Relaxed structures: amorphous SiO2/HfO2 with an oxide layer of 75% Ti and 25% Cs

Each slab has the added oxide between SiO2 below and HfO2 above. Learned potentials melted, quenched and relaxed it. DFT then relaxed only its middle, for up to 12 steps.

A slab (Cs2Hf24O109Si24Ti6), relaxed in r2SCAN:
165
Lattice="10.5 0 0 0 10.5 0 0 0 29" pbc="T T F"
O 9.98 6.447 5.018
O 8.835 9.25 5.039
O 8.344 1.584 5.445
O 1.002 4.284 5.364
Si 9.176 7.733 5.656
O 4.013 0.08 5.82
O 3.7 4.014 5.782
O 8.813 4.104 5.76
O 7.734 7.048 5.849
O 5.351 8.254 5.812
O 2.123 1.965 5.885
Si 10.143 5.045 5.858
Si 8.335 0.041 5.968
O 6.27 3.27 6.03
Si 2.203 3.553 6.19
O 1.362 9.98 6.244
Si 7.845 2.907 6.281
O 6.756 10.362 6.307
O 5.545 5.747 6.4
Si 5.262 9.753 6.436
Si 2.582 0.539 6.472
Si 6.294 7.138 6.529
Si 5.084 4.227 6.598
O 10.095 8.07 6.953
O 9.394 0.018 7.223
Si 0.196 9.522 7.309
O 10.331 5.324 7.461
O 1.98 3.914 7.778
O 7.871 2.614 7.896
O 4.989 9.603 8.023
O 2.798 0.661 8.071
O 6.611 7.559 8.077
O 4.756 4.007 8.167
Si 0.583 4.335 8.507
O 10.26 2.956 8.68
O 0.914 9.46 8.757
Si 5.926 8.679 9.026
Si 8.772 2.569 9.192
Si 2.005 0.045 9.342
O 8.441 1.123 9.822
Si 4.846 4.291 9.75
O 7.249 9.275 9.822
O 0.723 5.032 9.958
O 4.885 8.179 10.144
O 5.752 0.702 10.238
O 1.144 1.057 10.24
O 8.306 3.73 10.201
O 5.576 5.698 10.172
O 3.189 10.032 10.299
Si 7.285 0.249 10.527
O 3.413 4.187 10.557
O 5.582 3.271 10.821
Si 4.377 0.373 11.042
O 3.727 1.746 11.45
Si 0.761 4.632 11.543
Si 0.963 1.587 11.751
O 1.364 3.156 11.78
Si 4.16 3.315 11.8
Si 8.303 4.054 11.776
Si 5.915 5.791 11.774
Si 4.681 8.278 11.751
O 7.661 0.227 12.127
O 9.901 1.462 12.063
O 7.421 5.361 12.08
O 9.766 4.578 12.16
O 4.849 9.828 12.217
O 5.885 7.327 12.322
O 1.428 5.777 12.434
O 3.343 7.706 12.387
Cs 9.142 7.849 12.478
O 4.854 4.863 12.606
O 7.804 2.822 12.681
O 1.764 0.789 12.908
Si 8.541 1.387 12.927
O 3.644 3.074 13.405
Ti 2.277 6.869 13.614
Ti 2.458 1.808 14.267
O 1.319 8.132 14.377
O 8.859 1.169 14.467
Ti 4.651 4.423 14.594
O 1.126 2.779 14.838
O 3.227 5.879 14.856
O 6.071 5.396 15.03
O 5.865 2.962 15.05
O 9.746 6.956 15.358
Cs 5.052 8.354 15.485
O 3.338 0.95 15.628
O 0.742 0.133 15.804
O 8.944 3.83 15.8
Ti 0.069 8.769 15.813
Hf 10.084 1.986 15.903
Ti 7.113 4.096 16.03
O 8.866 9.325 16.076
O 6.125 0.429 16.209
O 3.802 3.756 16.176
Ti 9.621 5.725 16.556
Hf 4.927 1.918 16.653
O 0.801 5.101 16.762
O 7.635 5.66 16.931
Hf 2.717 5.271 16.987
Hf 7.662 10.381 17.268
O 0.762 8.466 17.401
Hf 2.04 0.322 17.455
O 8.85 1.488 17.472
O 6.389 3.171 17.545
O 0.767 1.99 17.639
O 3.558 6.899 17.686
O 3.466 1.733 18.111
O 6.899 8.505 18.059
O 9.526 6.716 18.241
O 3.415 9.567 18.175
Hf 7.55 6.623 18.695
O 2.891 4.576 18.808
O 6.484 0.595 18.968
O 0.86 10.266 19.109
Hf 10.121 1.362 19.258
Hf 3.368 8.018 19.282
O 8.856 10.032 19.253
Hf 10.316 8.437 19.355
O 6.897 4.99 19.488
Hf 6.78 3.055 19.624
Hf 3.081 2.936 19.711
Hf 6.827 9.4 19.891
O 1.511 7.636 20.09
O 5.214 7.936 20.095
O 1.321 2.202 20.203
O 8.539 2.299 20.163
O 4.984 2.505 20.233
O 8.373 7.75 20.209
O 3.232 3.607 21.837
O 6.737 3.612 21.839
O 10.234 3.609 21.833
O 3.247 8.861 21.844
O 6.743 8.863 21.849
O 10.238 8.858 21.846
O 3.238 1.085 22.034
O 6.739 1.088 22.04
O 10.239 1.084 22.027
O 3.238 6.338 22.031
O 6.738 6.339 22.038
O 10.239 6.337 22.032
Hf 1.488 2.203 22.318
Hf 4.987 2.203 22.325
Hf 8.49 2.204 22.321
Hf 1.489 7.454 22.326
Hf 4.99 7.455 22.331
Hf 8.49 7.457 22.331
Hf 3.235 4.868 23.418
Hf 6.737 4.868 23.423
Hf 10.236 4.867 23.416
Hf 3.24 10.119 23.425
Hf 6.74 10.121 23.43
Hf 10.241 10.121 23.424
O 1.487 0.771 23.849
O 1.485 3.578 23.787
O 4.986 3.578 23.792
O 8.487 3.579 23.79
O 1.487 6.017 23.847
O 1.492 8.829 23.795
O 4.99 8.831 23.8
O 8.49 8.83 23.803
O 4.987 0.771 23.854
O 8.493 0.772 23.851
O 4.984 6.017 23.854
O 8.489 6.018 23.851

A slab (Cs2Hf24O109Si24Ti6), relaxed in r2SCAN:
165
Lattice="10.5 0 0 0 10.5 0 0 0 29" pbc="T T F"
O 6.786 10.088 5.091
O 1.712 0.873 5.22
O 9.535 0.22 5.296
O 4.285 0.281 5.284
O 4.627 8.132 5.351
O 3.583 2.873 5.643
O 4.343 5.45 5.598
O 7.779 2.079 5.651
O 2.183 6.984 5.666
Si 5.308 9.598 5.702
Si 8.001 0.454 5.829
Si 3.167 1.306 5.852
Si 0.483 0.132 6.031
O 9.868 6.897 5.976
Si 3.774 6.914 6.062
O 8.024 4.979 6.242
O 0.832 9.074 6.305
Si 4.42 4.039 6.426
Si 0.841 7.464 6.454
Si 7.532 3.424 6.574
O 5.934 3.531 6.633
Si 8.569 6.41 6.865
O 7.524 7.674 7.107
O 5.565 9.463 7.299
O 7.997 10.326 7.358
O 0.487 0.898 7.478
O 3.092 1.121 7.457
O 3.866 6.94 7.707
O 8.294 2.97 7.926
O 3.903 4.361 7.94
Si 7.041 9.083 7.86
O 1.005 6.893 7.978
Si 1.804 0.98 8.423
O 9.058 6.115 8.375
Si 3.947 5.738 8.813
Si 10.311 6.827 9.103
O 1.81 9.997 9.14
O 7.052 8.893 9.422
Si 8.294 2.683 9.537
O 10.159 8.407 9.495
O 2.01 2.09 9.611
O 5.343 5.847 9.661
O 8.745 1.123 9.767
O 2.785 6.131 9.866
O 6.835 2.888 10.243
Si 0.882 9.223 10.2
O 9.364 3.666 10.26
O 4.093 8.574 10.317
O 10.425 6.037 10.491
O 3.888 0.631 10.729
Si 3.123 2.023 10.827
O 4.263 3.197 10.777
Si 3.121 7.398 10.856
Si 7.011 8.867 11.022
Si 9.188 0.373 11.133
O 1.686 8.128 11.122
O 0.241 10.38 11.145
Si 5.587 6.182 11.238
Si 9.888 4.765 11.328
Si 5.773 3.249 11.418
O 6.72 7.32 11.452
O 8.406 9.509 11.532
Si 4.311 9.761 11.484
O 5.927 9.859 11.646
O 6.056 4.795 11.944
O 4.132 6.601 11.918
O 0.741 4.33 12.136
O 9.04 1.56 12.206
O 2.401 2.115 12.286
O 8.808 5.062 12.492
O 5.867 2.369 12.77
O 3.587 9.363 12.812
Ti 1.481 3.253 13.326
Si 9.147 1.824 13.782
O 0.15 2.327 14.125
Ti 7.856 4.928 14.085
O 8.066 2.92 14.229
Cs 1.262 9.81 14.165
O 7.127 6.623 14.317
O 8.898 0.418 14.499
Ti 6.073 2.525 14.626
O 2.402 4.003 14.741
Cs 4.204 7.213 14.718
O 4.348 2.066 15.127
O 6.162 4.239 15.124
O 8.94 5.394 15.43
O 9.203 8.412 15.699
Ti 8.07 7.038 15.814
O 6.678 1.225 16.014
Ti 3.087 2.923 16.048
Hf 8.068 10.092 16.059
O 6.671 8.53 16.175
O 1.895 1.608 16.376
O 9.562 0.157 17.409
O 4.696 3.174 17.566
O 7.414 6.439 17.631
O 2.304 3.837 17.65
O 4.67 10.164 17.718
O 10.195 3.212 17.836
O 4.862 6.657 17.787
O 10.089 6.724 17.847
O 2.017 6.784 17.837
Hf 0.617 1.365 17.894
O 7.239 3.209 17.909
O 1.639 9.873 17.927
Hf 5.968 1.46 17.975
O 7.176 10.189 18.008
Hf 5.992 4.876 18.077
Hf 5.869 8.484 18.067
Hf 0.68 5.006 18.188
Ti 0.822 8.233 18.351
Hf 3.295 10.225 19.225
Hf 3.355 3.216 19.291
Hf 8.663 3.168 19.329
Hf 3.414 6.654 19.314
Hf 8.593 6.694 19.302
O 9.756 8.57 19.401
Hf 8.631 10.3 19.377
O 1.931 1.512 19.54
O 4.446 1.461 19.456
O 4.524 4.875 19.537
O 4.357 8.464 19.541
O 9.768 1.427 19.626
O 9.707 4.952 19.613
O 7.166 8.298 19.705
O 7.195 1.46 19.757
O 1.922 4.974 19.814
O 7.172 5.013 19.754
O 1.881 8.292 19.839
O 3.071 3.19 21.433
O 8.322 3.186 21.43
O 3.072 6.689 21.432
O 8.321 6.685 21.43
O 3.071 10.187 21.432
O 8.32 10.185 21.431
O 0.543 3.186 21.629
O 5.794 3.186 21.627
O 0.543 6.688 21.627
O 5.792 6.686 21.625
O 0.543 10.188 21.628
O 5.792 10.186 21.626
Hf 1.655 1.437 21.916
Hf 6.905 1.436 21.912
Hf 1.656 4.939 21.916
Hf 6.907 4.936 21.913
Hf 1.657 8.438 21.915
Hf 6.905 8.437 21.913
Hf 4.32 3.186 23.018
Hf 9.568 3.186 23.016
Hf 4.319 6.685 23.016
Hf 9.568 6.685 23.016
Hf 4.32 10.185 23.017
Hf 9.57 10.185 23.017
O 0.214 1.435 23.44
O 3.022 1.439 23.39
O 5.464 1.436 23.439
O 8.271 1.439 23.388
O 0.213 4.936 23.438
O 3.022 4.943 23.392
O 5.464 4.935 23.438
O 8.272 4.938 23.389
O 0.214 8.437 23.44
O 3.022 8.439 23.391
O 5.465 8.435 23.436
O 8.272 8.437 23.388

A slab (Cs2Hf24O109Si24Ti6), relaxed in r2SCAN:
165
Lattice="10.5 0 0 0 10.5 0 0 0 29" pbc="T T F"
O 10.209 9.089 5.167
O 5.078 9.391 5.232
O 7.659 10.104 5.157
O 9.969 1.146 5.254
O 5.818 1.536 5.272
O 4.571 6.675 5.348
O 2.568 8.235 5.367
O 1.618 2.688 5.517
Si 6.171 0 5.733
O 4.926 4.071 5.719
Si 9.177 10.267 5.687
O 2.42 5.132 5.758
Si 4.148 8.184 5.821
O 7.561 3.459 5.906
Si 1.2 8.951 5.881
O 1.77 10.483 5.893
Si 0.911 1.338 6.023
Si 6.017 2.934 6.111
Si 4.015 5.354 6.136
Si 1.333 4.062 6.352
O 10.188 4.301 6.359
Si 8.727 3.839 6.996
O 0.701 8.116 7.185
O 9.097 10.41 7.327
O 6.209 0.022 7.363
O 4.386 8.223 7.444
O 0.667 1.459 7.623
O 5.759 2.565 7.682
O 4.184 5.686 7.745
O 1.819 3.884 7.873
O 8.077 5.046 7.857
O 8.884 2.545 7.969
Si 9.695 1.157 8.213
Si 5.887 1.155 8.473
Si 4.749 7.035 8.504
O 6.361 6.863 8.714
Si 0.97 7.788 8.72
O 1.421 6.236 8.824
Si 7.287 5.635 9.148
O 2.212 8.768 9.111
Si 1.361 4.656 9.193
O 4.514 0.885 9.301
O 7.056 1.179 9.592
O 10.322 4.29 9.612
O 9.899 0.773 9.767
O 6.305 4.659 9.995
O 4.231 7.413 9.977
O 10.481 8.026 10.016
O 8.455 6.083 10.179
O 2.386 4.184 10.312
Si 3.067 8.432 10.44
Si 9.579 5.12 10.798
Si 4.202 0.69 10.885
Si 6.956 1.322 11.215
O 3.506 9.781 11.161
Si 9.885 1.028 11.372
O 3.245 1.874 11.421
Si 6 4.245 11.541
O 0.327 5.895 11.482
Si 0.572 7.482 11.465
O 2.172 7.663 11.529
Si 2.985 3.471 11.612
O 5.615 0.534 11.691
O 6.695 2.813 11.683
O 0.048 2.432 11.756
O 4.418 4.15 11.842
O 8.335 0.824 11.853
O 9.026 4.361 12.106
O 0.201 10.445 12.249
O 6.501 5.187 12.722
O 10.462 8.032 12.827
O 2.064 3.822 12.902
Ti 0.229 3.698 13.125
O 7.964 7.09 13.382
Si 0.035 9.484 13.535
Ti 8.107 5.239 13.686
O 10.12 5.178 14.26
O 7.832 3.445 14.412
O 0.015 2.616 14.541
O 9.165 9.555 14.48
O 1.146 9.673 14.69
Cs 4.264 4.969 14.941
Ti 8.326 7.772 14.991
Cs 4.633 10.404 15.321
O 8.16 5.845 15.513
Ti 8.742 2.489 15.584
O 2.79 2.284 15.806
O 10.067 7.514 15.91
Ti 9.986 5.675 16.139
O 7.608 1.249 16.215
Ti 1.203 2.633 16.197
O 7.096 8.19 16.172
O 1.194 4.601 16.317
Hf 10.376 9.788 16.313
O 10.354 1.225 16.496
O 8.987 3.771 16.901
O 8.842 9.665 17.805
O 3.662 9.326 17.915
O 6.269 6.141 18.044
O 3.45 6.318 17.99
O 8.793 6.257 17.968
O 0.923 9.384 17.952
O 1.283 2.84 18.14
O 6.495 2.768 18.145
O 0.874 6.373 18.119
Hf 7.458 0.855 18.18
Hf 7.452 7.971 18.237
O 6.281 9.75 18.155
Hf 7.574 4.556 18.348
Hf 2.107 4.725 18.281
Hf 2.403 7.985 18.537
O 9.091 1.214 19.295
O 3.849 4.235 19.279
O 3.921 1.087 19.458
Hf 4.781 9.766 19.539
Hf 10.465 2.636 19.646
O 9.095 4.339 19.642
Hf 4.913 6.2 19.559
Hf 10.057 6.316 19.64
Hf 10.213 9.765 19.568
Hf 5.061 2.628 19.656
O 8.957 8.058 19.749
O 3.718 7.92 20.043
O 6.253 7.888 19.954
O 0.935 0.904 20.137
O 6.407 0.973 20.074
O 1.102 4.584 20.051
O 6.324 4.554 20.081
O 0.984 8.032 20.109
O 5.129 2.729 21.725
O 10.378 2.726 21.721
O 5.132 6.227 21.724
O 10.383 6.229 21.724
O 5.132 9.73 21.726
O 10.381 9.731 21.724
O 2.407 2.728 21.923
O 7.657 2.727 21.921
O 2.41 6.227 21.922
O 7.66 6.228 21.919
O 2.41 9.729 21.922
O 7.658 9.728 21.928
Hf 1.296 0.977 22.207
Hf 6.546 0.978 22.211
Hf 1.296 4.478 22.208
Hf 6.546 4.478 22.208
Hf 1.298 7.978 22.208
Hf 6.547 7.977 22.21
Hf 3.881 2.727 23.312
Hf 9.133 2.726 23.309
Hf 3.884 6.226 23.311
Hf 9.133 6.226 23.309
Hf 3.883 9.728 23.311
Hf 9.136 9.727 23.312
O 2.738 0.978 23.734
O 5.18 0.979 23.683
O 7.99 0.979 23.736
O 10.431 0.979 23.681
O 2.737 4.478 23.737
O 5.179 4.476 23.681
O 7.988 4.478 23.732
O 10.428 4.477 23.679
O 2.74 7.978 23.733
O 5.18 7.976 23.682
O 7.989 7.975 23.736
O 10.431 7.979 23.68

A slab (Cs2Hf24O109Si24Ti6), relaxed in r2SCAN:
165
Lattice="10.5 0 0 0 10.5 0 0 0 30" pbc="T T F"
O 7.376 3.233 5.339
O 6.539 0.26 5.747
Si 7.037 1.801 6.124
O 9.09 5.178 6.239
O 6.461 5.6 6.293
Si 7.638 4.477 6.38
O 8.537 1.467 6.652
O 10.352 9.984 6.709
O 4.227 7.091 6.753
O 6.605 8.215 6.812
O 0.634 2.072 6.932
O 5.668 2.308 6.864
O 10.481 7.232 6.967
Si 6.073 9.755 6.964
Si 5.798 6.813 7.122
O 4.453 9.65 7.101
Si 9.944 0.983 7.239
O 2.06 8.692 7.234
O 3.15 3.108 7.329
O 0.946 4.693 7.341
Si 10.15 5.696 7.365
Si 0.469 8.68 7.484
Si 3.575 8.362 7.571
Si 1.544 3.213 7.67
O 7.687 3.846 7.878
Si 4.573 2.698 7.99
O 6.627 10.364 8.38
O 5.784 6.479 8.73
O 9.738 0.863 8.839
O 4.537 1.378 8.946
O 5.279 3.87 8.905
O 9.519 5.755 8.858
O 0.088 8.867 9.067
O 3.736 7.984 9.16
O 1.504 2.949 9.258
Si 6.876 3.673 9.262
Si 5.978 0.838 9.511
O 6.999 2.105 9.688
Si 10.491 10.312 9.809
Si 4.767 6.989 9.915
O 1.493 0.381 9.967
O 7.601 4.624 10.349
Si 8.808 5.734 10.29
Si 1.785 1.894 10.48
O 8.168 7.191 10.458
O 3.893 5.932 10.795
O 5.532 0.437 11.006
O 5.646 7.75 11.015
O 3.212 1.689 11.197
O 9.862 10.329 11.277
O 9.9 5.479 11.456
Si 7.164 7.864 11.526
O 7.478 9.434 11.489
O 0.72 2.397 11.598
Si 4.507 1.145 12.035
Si 3.337 5.888 12.329
Si 8.587 10.278 12.28
O 1.771 6.398 12.355
Si 0.343 5.689 12.744
O 4.888 2.515 12.841
O 7.992 1.147 12.853
O 3.225 4.396 12.876
O 7.43 7.144 12.961
Si 0.789 2.671 13.193
O 4.352 0.113 13.274
O 4.276 6.652 13.396
O 0.572 4.262 13.472
O 9.085 9.337 13.504
O 2.256 2.189 13.693
Si 3.623 3.087 13.707
O 10.183 6.67 13.872
Cs 1.636 9.574 13.932
O 10.264 1.779 14.034
O 5.902 8.719 14.123
Ti 8.793 7.747 14.351
Ti 8.463 1.964 14.502
Ti 5.74 6.968 14.521
O 8.44 3.703 14.722
Ti 5.442 10.311 14.813
O 6.3 1.542 14.972
O 3.885 3.201 15.286
O 5.965 4.653 15.416
O 7.553 6.775 15.383
O 3.945 10.191 15.901
Ti 5.622 2.926 16
O 9.41 8.62 15.959
O 8.66 1.204 16.222
O 5.034 7.22 16.168
Hf 7.814 4.912 16.281
O 6.758 9.638 16.331
Cs 2.064 5.592 16.403
Ti 8.585 9.887 16.907
O 7.098 3.165 17.14
Si 3.982 0.221 17.421
O 9.466 4.579 17.449
O 4.78 1.674 17.452
Hf 6.2 7.911 17.648
O 7.451 6.279 17.959
O 2.611 0.745 18.143
O 9.809 0.276 18.172
Hf 8.826 2.248 18.155
O 7.793 8.98 18.439
O 4.648 9.56 18.359
O 3.991 4.375 18.698
O 0.055 2.536 19.139
O 1.09 8.942 19.077
Hf 3.795 2.455 19.155
Hf 9.039 5.626 19.195
O 8.002 3.822 19.373
O 0.677 5.824 19.355
O 5.295 7.303 19.384
Hf 0.964 0.437 19.509
O 7.871 1.264 19.66
Hf 4.372 5.645 20.193
O 9.268 7.537 20.201
O 5.275 2.092 20.267
O 2.158 2.175 20.252
Hf 8.161 9.418 20.317
Hf 0.952 3.882 20.425
Hf 0.919 7.626 20.411
Hf 4.286 8.963 20.367
O 3.009 7.324 20.502
Hf 7.038 2.819 20.689
O 2.702 10.097 20.817
O 2.673 4.783 20.949
O 6.045 4.782 20.904
O 6.191 9.715 20.87
O 9.886 10.266 20.888
O 9.68 4.695 20.975
O 0.917 3.495 22.529
O 4.411 3.496 22.528
O 7.914 3.5 22.523
O 0.912 8.746 22.526
O 4.42 8.747 22.524
O 7.911 8.748 22.526
O 0.913 0.771 22.726
O 4.417 0.771 22.719
O 7.915 0.776 22.71
O 0.917 6.021 22.721
O 4.414 6.023 22.717
O 7.914 6.024 22.718
Hf 2.665 4.906 23.013
Hf 6.163 4.908 23.008
Hf 9.664 4.91 23.009
Hf 2.664 10.159 23.009
Hf 6.167 10.156 23.008
Hf 9.662 10.158 23.009
Hf 0.914 2.244 24.113
Hf 4.416 2.241 24.11
Hf 7.914 2.242 24.105
Hf 0.914 7.492 24.109
Hf 4.416 7.492 24.108
Hf 7.913 7.493 24.11
O 2.666 1.093 24.536
O 6.169 1.091 24.533
O 9.659 1.095 24.536
O 2.664 3.534 24.487
O 6.163 3.533 24.479
O 9.663 3.536 24.48
O 2.666 6.345 24.537
O 6.163 6.342 24.535
O 9.664 6.344 24.535
O 2.664 8.785 24.477
O 6.164 8.785 24.484
O 9.659 8.786 24.481

A slab (Cs2Hf24O109Si24Ti6), relaxed in r2SCAN:
165
Lattice="10.5 0 0 0 10.5 0 0 0 29" pbc="T T F"
O 6.931 1.698 5.112
O 6.355 4.455 5.341
O 7.755 9.486 5.336
O 8.863 3.273 5.461
O 6.727 7.056 5.611
O 9.401 7.14 5.699
Si 7.271 3.165 5.756
Si 6.895 0.259 5.913
O 0.881 2.665 5.949
O 5.298 10.439 5.915
O 4.234 6.1 6.026
Si 8.002 7.991 5.997
Si 5.842 5.8 6.157
O 1.516 6.285 6.164
O 3.029 1.208 6.533
Si 10.006 3.238 6.598
O 3.01 3.944 6.556
Si 2.876 5.554 6.749
Si 10.464 6.344 6.705
Si 2.219 2.569 6.867
O 10.113 4.796 7.044
Si 4.367 0.51 7.119
O 7.133 3.147 7.368
O 7.339 0.576 7.472
O 8.03 8.326 7.582
O 6.109 5.636 7.744
O 9.803 2.257 7.916
O 5.075 1.674 8.021
O 10.271 7.116 8.129
O 4.183 9.731 8.081
Si 6.678 1.872 8.239
O 2.779 5.827 8.349
O 1.797 2.549 8.447
Si 8.895 7.682 8.787
O 5.73 7.881 8.969
Si 0.341 2.147 9.141
Si 6.407 6.434 9.138
O 8.001 6.53 9.421
Si 4.486 8.799 9.393
O 9.495 8.98 9.52
O 0.424 0.628 9.643
O 7.193 1.985 9.723
Si 2.675 6.294 9.9
O 3.309 7.796 9.888
O 10.488 3.026 10.441
O 5.927 5.78 10.522
O 1.172 6.331 10.489
Si 10.352 9.894 10.504
O 4.843 9.771 10.649
O 3.488 5.167 10.8
Cs 3.168 1.738 11.052
O 5.56 3.356 11.24
Si 6.848 2.347 11.259
O 7.21 8.969 11.312
O 1.17 9.301 11.287
Si 4.97 4.878 11.441
O 9.455 7.505 11.621
O 9.33 10.197 11.742
Si 0.18 6.442 11.784
Si 5.975 9.881 11.842
O 8.172 3.041 11.867
Si 9.768 3.456 11.859
O 9.842 5.064 11.903
O 6.354 0.985 11.953
Si 8.591 8.76 12.215
O 1.338 0.785 12.946
Si 1.154 9.712 12.881
O 4.974 5.09 13.039
O 1.079 6.795 13.066
O 10.465 2.936 13.185
O 5.492 9.443 13.305
O 7.939 8.35 13.626
O 10.378 8.967 13.645
O 2.639 3.343 13.841
O 2.244 8.903 13.841
Ti 1.201 2.079 14.364
Si 0.82 7.809 14.425
Ti 3.873 4.432 14.457
Cs 7.883 5.321 14.579
Ti 6.729 9.131 14.763
O 7.592 0.118 15.139
O 2.85 5.786 15.093
O 2.631 1.045 15.181
O 10.428 0.997 15.242
O 0.119 6.521 15.268
Ti 2.694 9.845 15.623
Ti 1.277 5.197 15.767
O 0.711 3.46 15.928
O 1.109 8.646 15.905
O 4.514 3.779 16.028
O 4.281 9.074 15.985
Ti 8.929 0.935 16.119
O 8.023 2.562 16.091
O 7.259 8.032 16.093
O 9.201 9.953 17.511
O 1.555 5.206 17.558
O 2.42 10.1 17.57
O 5.941 1.898 17.863
O 9.599 1.901 17.883
O 9.531 7.419 17.93
Hf 0.715 8.626 17.946
O 6.038 9.757 17.898
O 2.485 2.437 18.003
Hf 7.73 3.056 17.959
Hf 4.425 3.235 17.95
O 5.757 7.265 17.953
O 2.467 7.564 17.993
Hf 7.627 8.445 18.004
Hf 4.247 8.684 18.007
Hf 0.618 3.371 18.192
O 9.189 4.478 18.216
O 6.311 4.42 18.332
O 3.96 4.836 19.109
Hf 2.46 0.822 19.316
Hf 9.426 0.544 19.411
Hf 5.96 0.579 19.408
Hf 5.716 5.995 19.41
Hf 9.597 6.044 19.404
Hf 2.356 6.054 19.36
O 0.69 10.023 19.418
O 4.118 10.051 19.524
O 7.671 6.934 19.726
O 7.766 9.877 19.673
O 0.691 2.029 19.849
O 4.247 2.042 19.833
O 7.742 2.012 19.79
O 0.739 4.744 19.759
O 0.69 7.344 19.826
O 4.126 7.274 19.904
O 2.439 0.866 21.511
O 5.941 0.867 21.51
O 9.437 0.861 21.508
O 2.433 6.115 21.508
O 5.939 6.117 21.506
O 9.442 6.11 21.506
O 2.439 3.391 21.699
O 5.939 3.393 21.697
O 9.438 3.386 21.702
O 2.439 8.641 21.7
O 5.938 8.643 21.697
O 9.44 8.638 21.699
Hf 0.689 2.273 21.991
Hf 4.189 2.276 21.991
Hf 7.687 2.273 21.992
Hf 0.688 7.521 21.992
Hf 4.187 7.527 21.989
Hf 7.688 7.525 21.987
Hf 2.438 4.859 23.09
Hf 5.939 4.86 23.087
Hf 9.439 4.858 23.091
Hf 2.439 10.108 23.092
Hf 5.94 10.109 23.091
Hf 9.439 10.107 23.091
O 0.686 0.898 23.463
O 4.189 0.901 23.462
O 7.689 0.9 23.466
O 0.69 3.708 23.517
O 4.189 3.71 23.517
O 7.686 3.71 23.517
O 0.686 6.149 23.467
O 4.187 6.151 23.458
O 7.688 6.152 23.459
O 0.689 8.957 23.519
O 4.19 8.959 23.518
O 7.688 8.959 23.514
